Relaxed structures: Pnna GeAsSe(001) on P21 HfZrO4(001) [ferroelectric hafnia (100)]

1 cell of GeAsSe(001) on 2 of HfZrO4(001), with [100] along [100]; the film is strained by −0.7% and −1.0% in the plane and +1.1% along its normal. The learned potential PET-MAD placed the film on the substrate, for up to three pairs of terminations. DFT then relaxed up to 6 Å on each side of the interface, with the rest of the substrate held and the rest of the film rigid, and the same atoms of each slab alone.

The strained slab of Pnna GeAsSe(001) alone (16 As, 16 Ge and 16 Se atoms), relaxed in r2SCAN+rVV10:
48
Lattice="5.0394 0 0 0 10.1206 0 0 0 34.56" pbc="T T F"
Se 0.37 1.613 6.594
Se 2.199 8.562 6.595
As 2.928 4.225 6.861
As 4.679 5.949 6.863
Ge 1.285 0.028 8.072
Ge 4.023 2.56 8.273
Ge 3.585 7.614 8.274
Ge 1.284 5.086 8.48
As 2.93 0.894 9.689
As 4.678 9.283 9.689
Se 0.378 3.494 9.955
Se 2.191 6.679 9.956
Se 2.903 3.519 12.633
Se 4.717 6.626 12.625
As 0.429 0.901 12.826
As 2.166 9.25 12.833
Ge 3.817 5.074 14.145
Ge 1.515 2.534 14.294
Ge 1.08 7.599 14.28
Ge 3.819 0.02 14.431
As 0.432 4.184 15.744
As 2.161 5.955 15.743
Se 4.73 8.584 15.939
Se 2.916 1.568 15.954
Se 0.396 1.568 18.61
Se 2.212 8.58 18.62
As 2.95 4.184 18.813
As 4.684 5.955 18.814
Ge 1.298 0.015 20.128
Ge 4.034 2.538 20.268
Ge 3.596 7.588 20.282
Ge 1.297 5.072 20.414
As 2.95 0.897 21.731
As 4.681 9.244 21.722
Se 0.382 3.52 21.928
Se 2.199 6.62 21.94
Se 2.913 3.493 24.605
Se 4.697 6.676 24.604
As 0.416 0.901 24.878
As 2.156 9.27 24.876
Ge 3.805 5.086 26.085
Ge 1.518 2.564 26.289
Ge 1.052 7.611 26.286
Ge 3.805 0.025 26.482
As 0.411 4.22 27.705
As 2.159 5.951 27.701
Se 2.892 1.597 27.97
Se 4.721 8.574 27.971

The interface (16 As, 16 Ge, 16 Hf, 64 O, 16 Se and 16 Zr atoms), relaxed in r2SCAN+rVV10:
144
Lattice="5.0394 0 0 0 10.1206 0 0 0 57.6" pbc="T T F"
O 0.007 1.216 6.937
O 0.007 6.276 6.937
O 2.485 3.902 7.127
O 2.485 8.962 7.127
Hf 1.207 2.496 7.866
Hf 1.207 7.556 7.866
Hf 3.809 0.032 8.048
Hf 3.809 5.092 8.048
O 2.71 1.572 8.733
O 2.71 6.633 8.733
O 0.101 3.769 8.974
O 0.101 8.83 8.974
O 0.096 1.246 9.52
O 0.096 6.306 9.52
O 2.776 4.206 9.861
O 2.776 9.267 9.861
Zr 3.832 2.51 10.477
Zr 3.832 7.57 10.477
Zr 1.189 0.005 10.768
Zr 1.189 5.065 10.768
O 2.172 1.769 11.358
O 2.172 6.83 11.358
O 4.861 3.786 11.791
O 4.861 8.846 11.791
O 4.843 1.26 12.096
O 4.843 6.321 12.096
O 2.172 4.335 12.574
O 2.172 9.395 12.574
Hf 1.163 2.516 13.096
Hf 1.163 7.576 13.096
Hf 3.87 5.046 13.432
Hf 3.87 10.106 13.432
O 2.861 1.805 13.954
O 2.861 6.865 13.954
O 0.201 3.782 14.479
O 0.201 8.843 14.479
O 0.192 1.254 14.649
O 0.192 6.314 14.649
O 2.894 4.362 15.192
O 2.894 9.422 15.192
Zr 3.859 2.51 15.722
Zr 3.859 7.57 15.722
Zr 1.175 5.04 16.052
Zr 1.175 10.1 16.052
O 2.14 1.832 16.583
O 2.14 6.892 16.583
O 4.842 3.784 17.126
O 4.842 8.844 17.126
O 4.833 1.252 17.295
O 4.833 6.313 17.295
O 2.173 4.335 17.821
O 2.173 9.395 17.821
Hf 1.164 2.516 18.343
Hf 1.164 7.576 18.343
Hf 3.871 5.046 18.678
Hf 3.871 10.106 18.678
O 2.862 1.805 19.2
O 2.862 6.865 19.2
O 0.202 3.782 19.726
O 0.202 8.843 19.726
O 0.193 1.254 19.896
O 0.193 6.314 19.896
O 2.895 4.362 20.438
O 2.895 9.422 20.438
Zr 3.86 2.51 20.969
Zr 3.86 7.57 20.969
Zr 1.176 5.04 21.299
Zr 1.176 10.1 21.299
O 2.141 1.832 21.829
O 2.141 6.892 21.829
O 4.847 3.792 22.317
O 4.851 8.852 22.319
O 4.854 1.252 22.637
O 4.851 6.312 22.621
O 2.196 4.288 23.041
O 2.201 9.347 23.052
Hf 1.182 2.542 23.616
Hf 1.18 7.599 23.614
Hf 3.839 5.046 23.929
Hf 3.841 10.105 23.946
O 2.752 1.675 24.519
O 2.766 6.747 24.511
O 0.116 3.773 24.866
O 0.13 8.839 24.872
O 0.08 1.221 25.412
O 0.109 6.294 25.364
O 2.739 4.141 25.631
O 2.766 9.225 25.685
Zr 3.794 2.56 26.335
Zr 3.833 7.624 26.331
Zr 1.21 5.028 26.517
Zr 1.211 10.088 26.567
O 2.509 6.444 27.246
O 2.425 1.452 27.27
O 5.008 3.777 27.448
O 0.064 8.744 27.466
Se 4.663 1.571 29.385
Se 2.86 8.578 29.415
As 2.121 4.236 29.579
As 0.369 5.976 29.594
Ge 3.775 0.017 30.902
Ge 1.061 2.553 30.992
Ge 1.428 7.632 31.038
Ge 3.762 5.092 31.178
As 2.121 0.922 32.477
As 0.385 9.284 32.506
Se 4.684 3.505 32.65
Se 2.854 6.662 32.679
Se 0.344 6.648 35.35
Se 2.159 3.542 35.358
As 4.632 0.923 35.551
As 2.895 9.272 35.558
Ge 1.244 5.096 36.87
Ge 3.546 2.556 37.019
Ge 3.981 7.621 37.005
Ge 1.242 0.042 37.156
As 4.629 4.206 38.469
As 2.901 5.978 38.468
Se 2.145 1.59 38.679
Se 0.332 8.606 38.664
Se 4.665 1.59 41.335
Se 2.849 8.602 41.345
As 2.111 4.206 41.538
As 0.378 5.977 41.539
Ge 3.763 0.037 42.854
Ge 1.028 2.56 42.993
Ge 1.465 7.611 43.007
Ge 3.764 5.094 43.139
As 0.38 9.267 44.447
As 2.112 0.919 44.456
Se 4.68 3.542 44.653
Se 2.862 6.642 44.665
Se 2.148 3.515 47.331
Se 0.364 6.698 47.329
As 4.645 0.923 47.603
As 2.905 9.292 47.602
Ge 1.256 5.108 48.811
Ge 3.543 2.586 49.014
Ge 4.01 7.633 49.011
Ge 1.256 0.047 49.206
As 4.65 4.242 50.43
As 2.903 5.973 50.426
Se 2.17 1.619 50.695
Se 0.34 8.596 50.696
